Relaxed structures from a DFT study of these cases:
- Al in place of one Ni atom in the top plane of the ferromagnetic Ni(111) surface
- Al in place of one Ni atom 2.0 Å below the ferromagnetic Ni(111) surface
- Al in place of one Ni atom 4.0 Å below the ferromagnetic Ni(111) surface

They can include metastable forms, forms that only their symmetry keeps from distorting, and reference structures, such as a clean host or a free molecule. Many lattices were held, and may come from another functional. Learned potentials proposed many of the starting structures, and made any amorphous part.

A slab (54 Ni atoms, net moment 32.2 μB), relaxed in rev-vdW-DF2 with the first 18 atoms held:
54
Lattice="7.4071 0 0 -3.7035 6.4147 0 0 0 23.6" pbc="T T F"
Ni 0 1.425 5.5
Ni 2.469 1.425 5.5
Ni 4.938 1.425 5.5
Ni -1.234 3.564 5.5
Ni 1.234 3.564 5.5
Ni 3.703 3.564 5.5
Ni -2.469 5.702 5.5
Ni 0 5.702 5.5
Ni 2.469 5.702 5.5
Ni 1.234 0.713 7.516
Ni 3.704 0.713 7.516
Ni 6.172 0.713 7.516
Ni 0 2.851 7.516
Ni 2.469 2.851 7.516
Ni 4.938 2.851 7.516
Ni -1.234 4.989 7.516
Ni 1.234 4.989 7.516
Ni 3.704 4.989 7.516
Ni 0 0 9.531
Ni 2.469 0 9.531
Ni 4.938 0 9.531
Ni -1.235 2.138 9.531
Ni 1.235 2.138 9.531
Ni 3.703 2.138 9.53
Ni -2.469 4.276 9.531
Ni 0 4.276 9.53
Ni 2.469 4.276 9.531
Ni 0 1.426 11.547
Ni 2.469 1.426 11.546
Ni 4.938 1.426 11.546
Ni -1.235 3.564 11.546
Ni 1.234 3.564 11.546
Ni 3.703 3.564 11.546
Ni -2.469 5.702 11.547
Ni 0 5.702 11.546
Ni 2.469 5.702 11.547
Ni 1.235 0.713 13.562
Ni 3.703 0.713 13.562
Ni 6.172 0.713 13.562
Ni 0 2.851 13.562
Ni 2.469 2.851 13.562
Ni 4.938 2.851 13.562
Ni -1.234 4.989 13.562
Ni 1.234 4.989 13.562
Ni 3.703 4.989 13.562
Ni 0 0 15.555
Ni 2.469 0 15.556
Ni 4.938 0 15.556
Ni -1.235 2.138 15.556
Ni 1.235 2.138 15.556
Ni 3.703 2.138 15.556
Ni -2.469 4.276 15.556
Ni 0 4.277 15.556
Ni 2.469 4.276 15.556

A slab (1 Al and 53 Ni atoms, net moment 29.6 μB), relaxed in rev-vdW-DF2 with the first 18 atoms held:
54
Lattice="7.4071 0 0 -3.7035 6.4147 0 0 0 23.6" pbc="T T F"
Ni 0 1.425 5.5
Ni 2.469 1.425 5.5
Ni 4.938 1.425 5.5
Ni -1.234 3.564 5.5
Ni 1.234 3.564 5.5
Ni 3.703 3.564 5.5
Ni -2.469 5.702 5.5
Ni 0 5.702 5.5
Ni 2.469 5.702 5.5
Ni 1.234 0.713 7.516
Ni 3.704 0.713 7.516
Ni 6.172 0.713 7.516
Ni 0 2.851 7.516
Ni 2.469 2.851 7.516
Ni 4.938 2.851 7.516
Ni -1.234 4.989 7.516
Ni 1.234 4.989 7.516
Ni 3.704 4.989 7.516
Ni 0.001 0.001 9.531
Ni 2.469 0 9.531
Ni 4.937 0.002 9.53
Ni -1.235 2.139 9.535
Ni 1.234 2.137 9.53
Ni 3.704 2.137 9.53
Ni -2.467 4.277 9.53
Ni -0.002 4.277 9.53
Ni 2.469 4.277 9.526
Ni 2.469 1.427 11.547
Ni 1.236 3.566 11.536
Ni 3.701 3.565 11.536
Ni -2.47 5.702 11.548
Ni 0.001 5.702 11.547
Ni 2.469 5.7 11.536
Ni 0 1.426 11.552
Ni 4.938 1.426 11.552
Ni -1.235 3.564 11.552
Ni 1.234 0.714 13.566
Ni 3.704 0.714 13.566
Ni 6.172 0.716 13.566
Ni -0.002 2.851 13.566
Ni 2.469 2.856 13.555
Ni 4.939 2.851 13.566
Ni -1.235 4.989 13.567
Ni 1.238 4.988 13.555
Ni 3.7 4.988 13.555
Ni 2.468 0.001 15.563
Ni 1.244 2.137 15.557
Ni 3.693 2.137 15.557
Ni -2.472 4.288 15.557
Ni 0.002 4.288 15.558
Ni 2.468 4.278 15.551
Ni -3.697 6.41 15.557
Ni 1.226 6.409 15.557
Al -1.235 2.14 15.699

A slab (1 Al and 53 Ni atoms, net moment 29.6 μB), relaxed in rev-vdW-DF2 with the first 18 atoms held:
54
Lattice="7.4071 0 0 -3.7035 6.4147 0 0 0 23.6" pbc="T T F"
Ni 0 1.425 5.5
Ni 2.469 1.425 5.5
Ni 4.938 1.425 5.5
Ni -1.234 3.564 5.5
Ni 1.234 3.564 5.5
Ni 3.703 3.564 5.5
Ni -2.469 5.702 5.5
Ni 0 5.702 5.5
Ni 2.469 5.702 5.5
Ni 1.234 0.713 7.516
Ni 3.704 0.713 7.516
Ni 6.172 0.713 7.516
Ni 0 2.851 7.516
Ni 2.469 2.851 7.516
Ni 4.938 2.851 7.516
Ni -1.234 4.989 7.516
Ni 1.234 4.989 7.516
Ni 3.704 4.989 7.516
Ni 0 0 9.532
Ni 2.469 0 9.534
Ni 4.938 0 9.531
Ni -1.235 2.138 9.531
Ni 1.238 2.14 9.525
Ni 3.7 2.14 9.525
Ni -2.469 4.276 9.534
Ni 0 4.276 9.534
Ni 2.469 4.272 9.525
Ni 0.006 1.429 11.54
Ni 4.933 1.429 11.54
Ni 2.469 5.695 11.54
Ni 2.469 1.427 11.55
Ni -1.234 3.562 11.553
Ni 1.236 3.563 11.55
Ni 3.702 3.563 11.55
Ni -2.47 5.703 11.553
Ni 0.001 5.702 11.553
Ni 1.237 0.712 13.57
Ni 3.702 0.712 13.57
Al 6.174 0.712 13.586
Ni 0.001 2.853 13.57
Ni 2.469 2.851 13.566
Ni 4.938 2.853 13.57
Ni -1.234 4.989 13.567
Ni 1.233 4.987 13.57
Ni 3.706 4.987 13.57
Ni -1.234 2.141 15.595
Ni 1.231 2.136 15.559
Ni 3.708 2.136 15.559
Ni -2.467 4.277 15.557
Ni -0.001 4.277 15.558
Ni 2.469 4.281 15.559
Ni -3.7 6.413 15.596
Ni -1.234 6.413 15.557
Ni 1.233 6.413 15.595

A slab (1 Al and 53 Ni atoms, net moment 29.7 μB), relaxed in rev-vdW-DF2 with the first 18 atoms held:
54
Lattice="7.4071 0 0 -3.7035 6.4147 0 0 0 23.6" pbc="T T F"
Ni 0 1.425 5.5
Ni 2.469 1.425 5.5
Ni 4.938 1.425 5.5
Ni -1.234 3.564 5.5
Ni 1.234 3.564 5.5
Ni 3.703 3.564 5.5
Ni -2.469 5.702 5.5
Ni 0 5.702 5.5
Ni 2.469 5.702 5.5
Ni 1.234 0.713 7.516
Ni 3.704 0.713 7.516
Ni 6.172 0.713 7.516
Ni 0 2.851 7.516
Ni 2.469 2.851 7.516
Ni 4.938 2.851 7.516
Ni -1.234 4.989 7.516
Ni 1.234 4.989 7.516
Ni 3.704 4.989 7.516
Ni -0.001 0.001 9.542
Ni 2.469 0.001 9.542
Ni -1.229 2.142 9.528
Ni 1.234 2.14 9.538
Ni 3.697 2.142 9.528
Ni -2.469 4.276 9.542
Ni 0.001 4.276 9.538
Ni 2.467 4.276 9.538
Ni 1.234 6.408 9.528
Ni 0.006 1.425 11.565
Ni 2.462 1.425 11.565
Al 4.938 1.426 11.568
Ni -1.233 3.57 11.565
Ni 1.234 3.564 11.56
Ni 3.7 3.57 11.565
Ni -2.469 5.702 11.568
Ni -0.004 5.697 11.565
Ni 2.472 5.697 11.565
Ni 1.233 0.71 13.592
Ni 3.696 0.71 13.605
Ni 6.178 0.71 13.605
Ni -0.002 2.851 13.582
Ni 2.469 2.851 13.582
Ni 4.937 2.859 13.605
Ni -1.239 4.992 13.592
Ni 1.233 4.991 13.582
Ni 3.705 4.992 13.592
Ni 4.936 0 15.591
Ni -1.235 2.14 15.591
Ni 1.233 2.139 15.581
Ni 3.701 2.14 15.591
Ni -2.471 4.286 15.606
Ni -0.002 4.278 15.581
Ni 2.468 4.277 15.581
Ni -3.698 6.412 15.606
Ni -1.243 6.411 15.606
